Relaxed structures from a DFT study of the gas-phase reaction HCl + Si(NH2)3 → H + SiCl(NH2)3; second reactant: a molecular model of a K centre, surface modeled: silicon nitride

They can include metastable forms and fragments. Learned potentials proposed many of the starting structures.

A free molecule (6 H, 3 N and 1 Si atoms, doublet), relaxed in ωB97X-D3(BJ):
10
pbc="F F F"
N 0.75 1.246 -0.703
H 1.423 1.642 -0.063
H 0.908 1.559 -1.648
Si 0.175 -0.353 -0.386
N -1.552 -0.295 -0.337
H -2.005 0.561 -0.618
H -2.103 -1.105 -0.576
N 0.738 -0.821 1.18
H 1.611 -1.314 1.29
H 0.054 -1.119 1.86

The reactants' complex (1 Cl, 7 H, 3 N and 1 Si atoms, doublet), relaxed in ωB97X-D3(BJ):
12
pbc="F F F"
Cl -1.558 2.541 -0.781
H -0.433 1.818 -0.655
N -1.207 -0.937 -0.476
H -1.725 -0.153 -0.848
H -1.688 -1.815 -0.582
Si 0.464 -0.837 -0.136
N 0.747 -0.991 1.555
H -0.04 -1.13 2.172
H 1.593 -1.402 1.918
N 0.944 0.795 -0.619
H 1.608 1.223 0.018
H 1.295 0.889 -1.566
